Relaxed surfaces of Ti3Ru3AsP2 (Cm)

Miller indices refer to the conventional cell with roughly a = 12.8 Å, b = 7.0 Å, c = 6.4 Å, beta = 120.0°. A slab's termination, or an adsorbate's site, needn't be the most stable one. Unless it was free, the lattice is the bulk crystal's, which may come from another functional.

A (11-1) slab (6 As, 12 P, 18 Ru and 18 Ti atoms), relaxed in r2SCAN+rVV10 with the first 18 atoms held:
54
Lattice="7.2855 0 0 -1.0827 7.2227 0 0 0 27.8527" pbc="T T F"
P -0.137 1.846 12.09
As 4.358 4.237 12.095
Ti 1.836 3.435 12.154
Ti 5.609 6.571 12.24
Ru 1.852 0.621 12.757
Ti 4.699 1.684 12.752
Ru 2.876 6.109 12.843
P 0.582 5.501 12.971
Ru 6.42 3.746 13.398
As 2.71 2.327 14.394
P 4.405 7.144 14.407
Ti 0.185 1.607 14.676
Ti 4.123 4.647 14.8
Ru -0.724 6.114 14.839
Ru 1.394 4.392 14.91
Ti 1.968 7.035 15.239
Ru 4.923 2.011 15.486
P 6.428 3.816 15.763
As 1.501 0.933 7.177
P 3.257 5.713 7.287
Ti 5.26 7.208 7.602
Ti 2.704 3.258 7.68
P 5.091 2.196 8.084
Ti 0.714 5.505 8.052
Ru 0.075 2.787 8.225
Ru 5.213 4.529 8.18
Ru 3.577 0.43 8.636
P 1.595 3.87 9.745
As 6.124 6.272 9.736
Ti 3.595 5.536 9.891
Ti 1.297 1.354 9.963
Ru 3.749 2.79 10.09
Ru 5.829 1.085 10.154
Ti 6.406 3.722 10.445
Ru 1.053 5.963 10.722
P 3.613 0.53 10.975
As 0.912 0.248 16.837
P 2.629 5.076 16.825
Ti 4.656 6.601 17.02
Ti 2.119 2.612 17.062
Ru 6.794 2.205 17.549
Ru 4.706 3.961 17.494
P 4.447 1.535 17.635
Ti 0.162 4.936 17.694
Ru 1.916 6.977 17.997
Ru 3.163 2.202 19.403
Ti 2.967 4.821 19.356
Ru 5.274 0.466 19.462
Ti 0.684 0.649 19.451
P 0.963 3.11 19.504
As 5.419 5.544 19.621
Ti 5.757 2.972 19.78
Ru 0.575 5.408 20.003
P 3.127 0.005 20.4

A (111) slab (6 As, 12 P, 18 Ru and 18 Ti atoms), relaxed in r2SCAN+rVV10 with the first 21 atoms held:
54
Lattice="7.2855 0 0 -0.5933 9.5021 0 0 0 25.3648" pbc="T T F"
P 4.998 1.626 10.809
Ti 2.561 2.463 10.758
Ru 2.533 5.355 10.953
P 2.541 7.71 11.185
As 0.471 4.022 11.353
Ru 0.769 9.434 11.394
Ru 4.792 6.82 11.701
Ti 0.236 6.693 11.948
Ti 6.981 1.778 12.51
Ti 3.616 9.357 12.455
P 6.066 8.684 12.57
P 3.98 4.81 12.675
Ru 4.434 2.559 12.968
As 2.22 1.448 13.208
Ru 6.274 4.64 13.272
Ru 2.674 6.631 13.414
Ti 1.721 4.007 13.691
Ti 0.753 8.64 14.161
P 0.518 6.129 14.412
Ti 5.366 6.967 14.36
Ru 5.931 0.357 14.556
P -0.183 2.979 7.475
Ru 6.898 0.726 7.63
As 4.253 8.915 7.676
Ru 5.511 4.508 8.24
Ru 1.977 2.28 8.287
Ti 4.73 2.069 8.423
P 3.228 4.235 8.717
Ti 0.857 4.83 8.93
Ti 3.553 6.727 8.88
P 1.316 0.146 8.959
As 6.08 6.577 9.435
Ru 1.088 7.421 9.487
Ru 3.516 0.092 9.716
Ru 7.144 2.098 9.876
Ti 5.646 9.033 10.019
Ti 5.231 4.186 10.524
P 5.917 2.792 14.855
As 3.307 8.48 14.888
Ru 4.121 4.504 15.006
Ru 0.87 1.862 15.26
Ti 3.593 1.59 15.452
Ti -0.195 4.465 16.123
Ti 2.378 6.387 16.14
P 2.168 3.768 16.233
Ru -0.186 7.164 16.347
P -0.516 9.397 16.635
Ru 1.78 9.177 16.686
Ru 5.994 1.736 16.945
As 4.999 6.003 17.048
Ti 4.493 8.571 17.089
Ti 4.405 3.485 17.375
Ti 1.456 1.895 17.659
P 3.876 1.078 18.022

A (31-1) slab (6 As, 12 P, 18 Ru and 18 Ti atoms), relaxed in r2SCAN+rVV10 with the first 21 atoms held:
54
Lattice="7.3034 0 0 0.5562 9.5044 0 0 0 25.2995" pbc="T T F"
As 4.848 1.88 10.738
Ti 7.385 2.726 10.763
Ru 7.384 5.619 10.943
P 7.316 7.976 11.131
Ru 1.133 0.281 11.35
P 2.068 4.283 11.287
Ru 5.063 7.021 11.537
Ti 2.351 6.842 11.755
Ti 5.778 0.108 12.487
Ti 2.763 2.16 12.505
As 3.76 8.954 12.481
P 5.863 5.072 12.6
Ru 5.488 2.816 12.953
P 0.335 1.721 13.124
Ru 3.574 4.819 13.115
Ru 7.081 6.959 13.376
Ti 0.788 4.19 13.472
Ti 1.637 8.985 14.071
As 2.014 6.373 14.331
Ti 4.551 7.219 14.356
Ru 3.994 0.608 14.536
P 2.755 3.256 7.451
Ru 3.005 1.002 7.585
P 5.491 9.211 7.731
Ru 4.261 4.892 8.148
Ru 0.591 2.504 8.184
Ti 5.126 2.35 8.299
As 6.644 4.58 8.571
P 1.258 0.435 8.914
Ti 6.153 7.136 8.879
Ti 1.796 5.091 8.969
P 3.725 6.816 9.401
Ru 1.534 7.694 9.454
Ru 6.348 0.298 9.57
Ru 2.598 2.396 9.86
Ti 4.117 9.2 9.865
Ti 4.502 4.527 10.43
P 3.938 3.025 14.772
P 6.505 8.763 14.822
Ru 5.663 4.816 14.936
Ru 1.673 2.047 15.123
Ti 6.285 1.79 15.323
Ti 2.87 4.72 16.067
Ti 7.327 6.788 16.091
As 0.411 4.075 16.213
Ru 2.81 7.446 16.321
P 2.485 0.153 16.534
Ru 0.718 9.379 16.556
Ru 3.811 2.031 16.867
P 4.819 6.274 16.85
Ti 5.326 8.785 16.957
Ti 5.364 3.822 17.287
Ti 1.187 2.101 17.595
As 5.976 1.325 18.089
